Relaxed surfaces of MgVSiO4 (Imma)

Miller indices refer to the conventional cell with roughly a = 5.7 Å, b = 11.6 Å, c = 8.4 Å. A slab's termination, or an adsorbate's site, needn't be the most stable one. Unless it was free, the lattice is the bulk crystal's, which may come from another functional.

A (001) slab (12 Mg, 48 O, 12 Si and 12 V atoms, net moment 2 μB), relaxed in r2SCAN+U with the first 30 atoms held:
84
Lattice="5.678 0 0 0 11.7076 0 0 0 27.0837" pbc="T T F"
O 0 2.927 11.448
O 2.839 8.781 11.458
O 0 0.21 11.701
O 0 5.644 11.701
V 1.42 7.285 11.738
V 4.259 7.285 11.738
V 1.42 10.276 11.738
V 4.259 10.276 11.738
O 2.839 0.21 11.776
O 2.839 5.644 11.776
O 2.839 2.927 12.028
O 0 8.781 12.019
Si 2.839 1.438 12.851
Si 2.839 4.415 12.851
Mg 0 2.927 13.595
Mg 0 0 13.827
O 1.476 1.446 13.753
O 4.202 1.446 13.753
O 1.476 4.408 13.753
O 4.202 4.408 13.753
Mg 0 5.854 13.827
O 1.476 7.3 13.901
O 4.202 7.3 13.901
O 1.476 10.261 13.901
O 4.202 10.261 13.901
Mg 0 8.781 14.06
Si 2.839 7.292 14.803
Si 2.839 10.269 14.803
O 0 2.927 15.636
O 2.839 8.781 15.626
O 0 2.927 7.365
O 2.839 0.24 7.635
V 1.356 1.435 7.642
V 4.322 1.435 7.642
V 1.356 4.419 7.642
V 4.322 4.419 7.642
O 2.839 5.613 7.635
O 0 6.007 7.682
O 0 11.555 7.682
O 2.839 2.927 7.795
O 0 8.781 7.886
Si 0 7.311 8.645
Si 0 10.251 8.645
Mg 2.839 8.781 9.482
Mg 2.839 5.884 9.604
O 1.375 7.306 9.574
O 4.303 7.306 9.574
O 1.375 10.255 9.574
O 4.303 10.255 9.574
Mg 2.839 11.677 9.604
O 1.353 1.485 9.717
O 4.325 1.485 9.717
O 1.353 4.369 9.717
O 4.325 4.369 9.717
Mg 2.839 2.927 9.895
Si 0 1.439 10.637
Si 0 4.414 10.637
V 1.409 1.411 15.918
V 4.264 1.414 15.915
V 1.414 4.439 15.915
V 4.269 4.443 15.918
O 2.84 6.043 15.852
O 2.838 11.518 15.852
O 0 6.058 15.988
O 0 11.504 15.988
O 2.839 2.927 16.142
O 0 8.781 16.188
Si 0 7.32 17.073
Si 0 10.242 17.073
Mg 2.839 8.781 17.695
Mg 2.839 5.998 17.918
O 1.392 7.344 17.911
O 4.286 7.343 17.911
O 1.392 10.218 17.911
O 4.286 10.218 17.911
Mg 2.839 11.564 17.918
O 1.421 1.405 18.13
O 4.253 1.403 18.137
Mg 2.839 2.927 18.109
O 4.257 4.448 18.13
O 1.425 4.451 18.137
Si 5.677 1.453 18.989
Si 0.001 4.401 18.989
O 0 2.927 19.736

A (001) slab (12 Mg, 48 O, 12 Si and 12 V atoms), relaxed in r2SCAN+U:
84
Lattice="5.678 0 0 0 11.7076 0 0 0 27.0933" pbc="T T F"
O 5.587 6.136 7.262
O 5.587 11.426 7.262
V 4.794 1.453 7.427
O 3.558 2.927 7.355
V 4.795 4.401 7.427
O 5.612 8.781 7.636
Si 5.608 7.308 8.347
Si 5.608 10.254 8.346
Mg 2.769 2.927 9.247
O 1.337 7.261 9.246
Mg 2.773 8.781 9.241
O 1.338 10.301 9.246
O 4.201 7.26 9.251
O 4.201 10.302 9.251
O 4.314 1.444 9.433
O 1.34 1.491 9.446
O 1.341 4.363 9.446
O 4.314 4.41 9.433
Mg 2.753 0.081 9.478
Mg 2.753 5.772 9.478
Si 0.005 1.455 10.363
Si 0.005 4.399 10.363
O 5.629 2.927 11.199
O 2.793 8.781 11.221
O 5.645 0.211 11.42
O 5.645 5.643 11.42
V 4.217 7.275 11.443
V 1.372 10.284 11.45
V 4.218 10.287 11.443
O 2.802 0.215 11.524
O 2.802 5.639 11.524
V 1.372 7.278 11.45
O 5.635 8.781 11.703
O 2.807 2.927 11.778
Si 2.803 1.458 12.59
Si 2.803 4.396 12.59
Mg 5.636 2.927 13.334
Mg 5.641 0 13.547
O 1.434 1.446 13.491
O 4.169 1.443 13.494
O 1.434 4.408 13.491
O 4.169 4.411 13.494
Mg 5.641 5.854 13.547
O 1.434 7.3 13.602
O 4.169 7.297 13.599
O 1.434 10.262 13.602
O 4.169 10.265 13.599
Mg 5.636 8.781 13.759
Si 2.803 7.311 14.504
Si 2.803 10.25 14.504
O 2.807 8.781 15.315
O 5.635 2.927 15.39
V 1.372 1.424 15.643
V 4.218 1.421 15.65
V 1.372 4.43 15.643
V 4.217 4.433 15.65
O 2.802 6.068 15.57
O 2.802 11.493 15.57
O 5.645 6.065 15.673
O 5.645 11.497 15.673
O 2.793 2.927 15.872
O 5.629 8.781 15.895
Si 0.005 7.308 16.731
Si 0.005 10.253 16.731
Mg 2.753 5.935 17.615
O 1.341 7.344 17.647
O 1.34 10.217 17.647
Mg 2.753 11.626 17.615
O 4.314 7.298 17.66
O 4.314 10.264 17.66
O 1.338 1.407 17.847
O 4.201 1.406 17.842
O 1.337 4.447 17.847
O 4.201 4.448 17.842
Mg 2.769 8.781 17.846
Mg 2.773 2.927 17.852
Si 5.608 1.454 18.747
Si 5.608 4.4 18.747
O 5.612 2.927 19.458
V 4.795 7.307 19.666
O 3.558 8.781 19.738
V 4.794 10.254 19.666
O 5.587 0.282 19.831
O 5.587 5.572 19.831

A (001) slab (12 Mg, 48 O, 12 Si and 12 V atoms, net moment 3.6 μB), relaxed in r2SCAN+U with the first 38 atoms held:
84
Lattice="5.678 0 0 0 11.7076 0 0 0 27.3363" pbc="T T F"
O 0 0.21 11.383
O 0 5.644 11.383
V 1.42 7.285 11.42
V 4.259 7.285 11.42
V 1.42 10.276 11.42
V 4.259 10.276 11.42
O 2.839 0.21 11.458
O 2.839 5.644 11.458
O 2.839 2.927 11.71
O 0 8.781 11.701
Si 2.839 1.438 12.533
Si 2.839 4.415 12.533
Mg 0 2.927 13.277
O 1.476 1.446 13.435
O 4.202 1.446 13.435
O 1.476 4.408 13.435
O 4.202 4.408 13.435
Mg 0 0 13.509
Mg 0 5.854 13.509
O 1.476 7.3 13.583
O 4.202 7.3 13.583
O 1.476 10.261 13.583
O 4.202 10.261 13.583
Mg 0 8.781 13.742
Si 2.839 7.292 14.485
Si 2.839 10.269 14.485
O 0 2.927 15.318
O 2.839 8.781 15.308
V 1.42 1.431 15.598
V 4.259 1.431 15.598
V 1.42 4.423 15.598
V 4.259 4.423 15.598
O 0 6.064 15.636
O 2.839 6.064 15.561
O 0 11.497 15.636
O 2.839 11.497 15.561
O 2.839 2.927 15.879
O 0 8.781 15.888
O 4.796 6.208 7.568
O 0.882 11.353 7.568
O 0 8.781 7.66
Si 5.585 7.306 8.368
Si 0.093 10.255 8.368
Mg 2.575 0.151 8.824
Mg 3.103 5.703 8.824
O 1.436 7.198 9.104
O 4.242 10.363 9.104
Mg 2.839 8.781 9.198
O 4.231 1.456 9.436
O 1.447 4.398 9.436
O 1.378 1.538 9.507
O 4.3 4.315 9.507
O 4.358 7.498 9.571
O 1.32 10.063 9.571
Mg 2.839 2.927 9.683
Si 5.629 1.479 10.246
Si 0.049 4.375 10.246
O 0 2.927 11.18
O 2.839 8.781 11.297
Si 5.677 7.295 16.707
Si 0.001 10.267 16.707
Mg 2.839 8.781 17.483
Mg 2.819 5.886 17.642
O 1.355 7.332 17.613
O 4.316 7.318 17.613
O 1.362 10.243 17.613
O 4.323 10.229 17.613
Mg 2.859 11.675 17.642
O 1.401 1.426 17.805
O 4.296 1.433 17.795
Mg 2.839 2.927 17.847
O 1.382 4.421 17.795
O 4.277 4.428 17.805
Si 0.005 1.447 18.712
Si 5.673 4.407 18.712
O 0 2.927 19.45
O 2.839 8.781 19.549
O 0.011 0.172 19.707
O 5.667 5.682 19.707
V 4.355 7.289 19.742
V 1.323 10.272 19.742
V 1.428 7.291 19.773
V 4.25 10.27 19.773
O 0 8.781 20.179

A (013) slab (16 Mg, 64 O, 16 Si and 16 V atoms, net moment 3.5 μB), relaxed in r2SCAN+U with the first 46 atoms held:
112
Lattice="5.678 0 0 2.839 18.0515 0 0 0 25.116" pbc="T T F"
O 5.678 17.372 10.582
Si 2.839 13.015 10.728
O 2.839 17.355 10.655
Mg 5.678 8.489 10.893
V 1.42 0.909 10.998
V 4.259 0.909 10.998
O 5.678 2.429 11.071
O 4.202 9.966 11.082
O 7.154 9.966 11.082
Si 2.839 6.868 11.272
Mg 5.678 11.39 11.344
Si 2.839 15.911 11.417
O 2.839 2.299 11.617
O 4.202 12.814 11.607
O 7.154 12.814 11.607
V 1.42 3.819 11.69
V 4.259 3.819 11.69
Mg 5.678 14.291 11.796
O 2.839 5.425 12.034
Si 2.839 9.765 11.961
O 5.678 5.407 12.107
O 4.202 15.695 12.292
O 7.154 15.695 12.292
O 2.839 8.126 12.417
Mg 5.678 17.085 12.699
O 5.678 7.992 12.981
O 1.363 0.423 13.106
O 4.315 0.423 13.106
O 2.839 10.71 13.291
Si 5.678 6.353 13.437
O 5.678 10.693 13.364
Mg 2.839 1.827 13.603
V 4.259 12.299 13.708
V 7.098 12.299 13.708
O 1.363 3.304 13.791
O 4.315 3.304 13.791
O 5.678 13.819 13.781
Si 5.678 0.207 13.981
Mg 2.839 4.728 14.054
Si 5.678 9.249 14.126
O 1.363 6.152 14.316
O 4.315 6.152 14.316
O 2.839 13.689 14.327
V 4.259 15.209 14.4
V 7.098 15.209 14.4
Mg 2.839 7.629 14.505
Mg 2.857 12.484 7.438
O 2.841 3.311 7.61
O 4.303 13.74 7.725
O 7.079 13.735 7.709
Si 2.84 1.701 7.989
O 2.848 6.022 8.055
O 5.587 6.35 8.082
V 1.44 7.541 8.328
Mg 2.847 15.128 8.274
V 4.18 7.504 8.362
O 2.878 9.001 8.402
O 4.292 16.557 8.398
O 7.073 16.557 8.396
Si 5.695 13.511 8.53
Si 2.842 4.538 8.709
Mg 2.842 17.896 8.673
O 1.423 1.405 8.808
O 4.256 1.402 8.805
O 5.649 8.951 8.85
V 4.211 10.481 8.926
V 7.191 10.371 8.958
Mg 5.677 2.887 9.159
Si 5.683 16.395 9.225
O 5.705 12.005 9.256
O 2.836 12.01 9.454
O 1.459 4.306 9.582
O 4.216 4.3 9.593
O 5.691 14.742 9.721
Mg 5.685 5.697 9.964
O 2.842 14.639 10.288
O 1.48 7.121 10.406
O 4.196 7.118 10.397
Si 5.678 3.092 14.66
O 2.839 16.774 14.679
O 5.677 16.773 14.835
O 4.32 8.984 14.998
O 7.037 8.984 14.991
O 5.678 1.471 15.083
Mg 2.83 10.404 15.461
O 2.839 1.395 15.602
O 5.671 4.18 15.84
O 4.292 11.788 15.796
O 7.055 11.786 15.802
O 2.845 4.18 16.032
Si 5.678 17.843 16.175
Mg 2.837 13.254 16.254
V 1.349 5.569 16.415
V 4.327 5.553 16.399
O 2.873 7.091 16.554
O 4.261 14.71 16.566
O 7.089 14.71 16.569
Si 5.671 11.536 16.681
Mg 2.839 16.407 16.727
Si 2.839 2.647 16.847
V 1.365 8.454 17.037
V 4.309 8.497 17.023
O 4.285 17.679 16.984
O 7.072 17.678 16.983
O 5.636 6.98 17.099
Mg 5.678 1.308 17.256
O 2.882 9.65 17.288
O 5.664 10.022 17.294
Si 5.675 14.407 17.388
O 1.462 2.532 17.593
O 4.213 2.527 17.599
O 5.671 12.779 17.76

A (120) slab (24 Mg, 96 O, 24 Si and 24 V atoms), relaxed in r2SCAN+U:
168
Lattice="8.3555 0 0 0 16.3103 0 0 0 26.7521" pbc="T T F"
Si 3.082 1.078 7.337
Si 5.275 9.234 7.337
O 8.044 6.284 8.215
O 0.312 14.44 8.215
Mg 8.258 0.014 8.335
O 2.17 0.053 8.314
O 4.106 1.972 8.299
O 5.912 4.088 8.254
V 6.25 5.97 8.289
Mg 0.097 8.17 8.335
O 6.187 8.208 8.314
O 4.25 10.127 8.299
O 2.444 12.243 8.254
V 2.105 14.126 8.289
V 6.23 2.042 8.393
O 1.955 3.789 8.38
Mg 3.825 4.17 8.378
O 4.148 6.188 8.356
V 2.126 10.197 8.393
O 6.401 11.944 8.38
Mg 4.531 12.325 8.378
O 4.207 14.343 8.356
O 8.309 1.978 8.463
O 2.126 8.034 8.491
O 0.048 10.134 8.463
O 6.229 16.188 8.491
Si 0.981 2.941 9.289
Si 3.214 7.137 9.271
Si 7.376 11.097 9.289
Si 5.142 15.292 9.271
Mg 0.272 5.972 10.124
Mg 8.084 14.127 10.124
O 1.987 1.952 10.301
Mg 4.118 1.971 10.338
O 0.057 3.931 10.289
V 6.25 3.972 10.339
O 2.39 6.053 10.334
O 6.462 6.064 10.309
O 4.141 8.056 10.308
Mg 4.238 10.126 10.338
O 6.369 10.107 10.301
V 2.106 12.127 10.34
O 8.299 12.086 10.289
O 1.894 14.219 10.309
O 5.966 14.208 10.334
O 4.215 16.211 10.308
O 4.122 4.024 10.441
V 6.278 8.04 10.363
O 0.032 8.098 10.427
O 4.234 12.179 10.441
V 2.078 16.195 10.363
O 8.323 16.253 10.427
O 6.3 1.816 10.507
O 2.055 9.971 10.507
Si 7.402 0.931 11.339
Si 0.954 9.087 11.339
Si 3.194 4.993 11.368
Si 5.162 13.148 11.368
O 2.122 4.091 12.228
O 6.234 12.246 12.228
O 8.286 1.886 12.34
Mg 8.354 3.957 12.322
O 6.004 8.037 12.306
O 0.07 10.042 12.34
Mg 0.002 12.112 12.322
O 2.352 16.192 12.306
V 2.074 1.948 12.397
O 4.215 1.963 12.413
O 4.098 5.943 12.354
V 6.252 5.943 12.388
O 0.046 6.005 12.396
O 1.788 8.026 12.376
Mg 3.891 8.023 12.352
O 4.14 10.118 12.414
V 6.282 10.103 12.398
V 2.104 14.098 12.388
O 4.258 14.098 12.354
O 8.31 14.16 12.396
Mg 4.465 16.178 12.352
O 6.568 16.181 12.376
O 6.204 3.806 12.499
O 2.152 11.961 12.499
Si 5.122 2.935 13.372
Si 0.945 6.948 13.38
Si 3.233 11.09 13.372
Si 7.411 15.103 13.38
O 2.027 6.077 14.253
O 0.038 7.921 14.339
O 6.329 14.232 14.253
O 8.318 16.076 14.339
O 1.826 1.847 14.446
O 5.965 1.858 14.376
Mg 8.068 1.86 14.4
V 2.074 3.941 14.364
O 4.224 3.878 14.356
O 8.275 3.94 14.398
Mg 4.176 5.926 14.43
V 6.251 7.935 14.355
O 4.108 7.997 14.412
Mg 0.287 10.015 14.4
O 2.39 10.013 14.376
O 6.53 10.002 14.446
O 4.132 12.033 14.356
O 0.08 12.095 14.398
V 6.281 12.096 14.364
Mg 4.179 14.081 14.43
V 2.104 16.09 14.355
O 4.248 16.152 14.412
O 6.3 5.792 14.524
O 2.056 13.948 14.524
Si 5.132 0.797 15.413
Si 7.371 4.89 15.384
Si 3.224 8.952 15.413
Si 0.985 13.045 15.384
O 2.123 8.068 16.246
O 6.233 16.223 16.245
O 4.21 1.785 16.325
O 8.3 5.859 16.311
O 4.146 9.941 16.325
O 0.056 14.014 16.311
V 2.1 1.844 16.39
O 8.319 1.828 16.444
O 2.284 3.819 16.443
O 6.567 3.83 16.418
V 2.072 5.911 16.413
Mg 8.296 7.912 16.414
O 0.037 9.983 16.444
V 6.256 9.999 16.39
O 1.789 11.985 16.418
O 6.072 11.975 16.443
V 6.284 14.066 16.412
Mg 0.06 16.067 16.414
O 4.234 5.953 16.463
O 6.165 7.931 16.451
O 4.122 14.107 16.463
O 2.192 16.086 16.451
Mg 4.45 3.911 16.628
Mg 3.906 12.066 16.628
Si 7.392 2.746 17.481
Si 5.158 6.942 17.463
Si 0.964 10.901 17.481
Si 3.198 15.097 17.463
O 6.304 1.85 18.261
O 4.131 7.905 18.289
O 2.052 10.005 18.261
O 4.225 16.06 18.289
O 2.009 1.675 18.438
Mg 4.275 1.714 18.417
O 8.326 3.696 18.396
Mg 8.003 5.714 18.374
O 6.132 6.095 18.372
V 2.053 7.841 18.359
O 6.347 9.83 18.438
Mg 4.081 9.869 18.417
O 0.03 11.851 18.396
Mg 0.353 13.869 18.374
O 2.224 14.25 18.372
V 6.304 15.996 18.359
O 3.867 3.599 18.537
V 2.073 3.913 18.463
O 1.735 5.795 18.498
O 8.284 7.912 18.453
O 4.489 11.754 18.537
V 6.283 12.068 18.463
O 6.621 13.95 18.498
O 0.072 16.067 18.453
Si 1.097 0.649 19.415
Si 7.26 8.805 19.415

A (130) slab (16 Mg, 64 O, 16 Si and 16 V atoms, net moment 2 μB), relaxed in r2SCAN+U with the first 42 atoms held:
112
Lattice="8.3555 0 0 -4.1778 10.3347 0 0 0 27.2513" pbc="T T F"
O 2.369 0.682 11.3
Mg 4.41 0.682 11.3
O 6.557 0.682 11.3
Si 5.154 3.865 11.681
V -2.089 9 11.729
O 0.074 8.962 11.684
O 4.103 9.055 11.748
O 2.051 7.138 11.931
Mg 4.178 7.019 12.104
O -2.051 6.9 12.277
V 2.089 5.038 12.48
O 4.252 4.983 12.46
O -0.074 5.076 12.524
Si 3.202 10.173 12.527
Mg -0.232 3.021 12.908
O 1.808 3.021 12.908
O 5.977 3.021 12.908
O -0.074 0.966 13.292
V 2.089 1.004 13.337
Si -0.976 6.204 13.29
O 4.252 1.059 13.356
O 2.126 9.478 13.539
Mg 0 9.359 13.712
O -2.126 9.24 13.886
Si 5.154 2.178 14.135
O -0.074 7.323 14.068
V 2.089 7.378 14.088
O 4.252 7.416 14.132
O -1.799 5.361 14.516
O 2.369 5.361 14.516
Mg 4.41 5.361 14.516
V 2.089 3.344 14.945
O 4.252 3.306 14.901
Si -3.202 8.544 14.898
O -0.074 3.399 14.964
O 6.229 1.483 15.147
Mg 0 1.364 15.32
O 2.126 1.245 15.494
Si -0.976 4.518 15.743
V 2.089 9.718 15.696
O 4.252 9.663 15.676
O -0.074 9.756 15.74
Mg 8.058 0.392 7.341
O -2.826 9.745 7.275
O 2.138 10.024 7.435
O 0.053 8.388 7.719
Si 0.89 2.955 7.82
V -1.871 8.271 7.83
O -1.717 6.345 8.011
O 2.288 6.17 8.138
Mg 0.395 6.407 8.136
O 0.114 4.265 8.443
Si 1.003 9.524 8.406
V 6.311 4.419 8.57
O 2.156 2.421 8.732
O 4.25 4.376 8.651
Mg 4.298 2.414 8.933
O 4.234 0.35 9.119
O 6.337 2.294 9.072
V 2.018 0.308 9.222
Si 3.193 5.485 9.248
O -0.106 0.434 9.361
O -2.436 8.623 9.666
O 1.769 8.691 9.712
Mg 3.848 8.703 9.756
O 4.101 6.66 10.05
Si 7.352 1.581 10.105
V -2.101 6.618 10.126
O 0.048 6.713 10.173
O 2.181 4.751 10.398
Mg 0.075 4.692 10.502
O 6.252 4.552 10.68
O -0.047 2.666 10.864
V 2.127 2.691 10.885
O 4.271 2.708 10.946
Si 0.972 7.832 10.921
O -2.377 7.668 16.104
O 1.807 7.673 16.168
Mg -0.28 7.755 16.18
O -0.054 5.684 16.445
Si 3.19 0.553 16.529
V 2.053 5.732 16.457
O 4.196 5.73 16.513
O 6.258 3.869 16.735
Mg 4.102 3.72 16.914
O 1.995 3.775 17.006
O 4.122 1.723 17.223
V 6.284 1.827 17.257
O -0.019 1.98 17.29
Si 5.166 6.802 17.322
O 2.126 10.163 17.701
O -1.635 10.051 17.778
Si 0.923 2.994 18.148
O 4.237 7.793 18.169
V 2.204 8.143 18.203
O -2.102 6.096 18.285
O 0.036 8.068 18.315
Mg -0.093 6.047 18.502
O 2.044 6.002 18.535
O -0.078 4.126 18.825
V 6.235 4.063 18.832
O 4.082 4.161 18.926
Si -0.875 9.261 19.024
Mg 3.738 2.029 19.227
O 1.875 2.356 19.25
O 5.973 2.109 19.349
V 6.104 0.287 19.457
Si 3.101 5.301 19.647
O 4.256 0.085 19.729
Mg 4.646 8.689 19.807
O -1.894 8.726 20.099
O 2.849 9.285 20.121
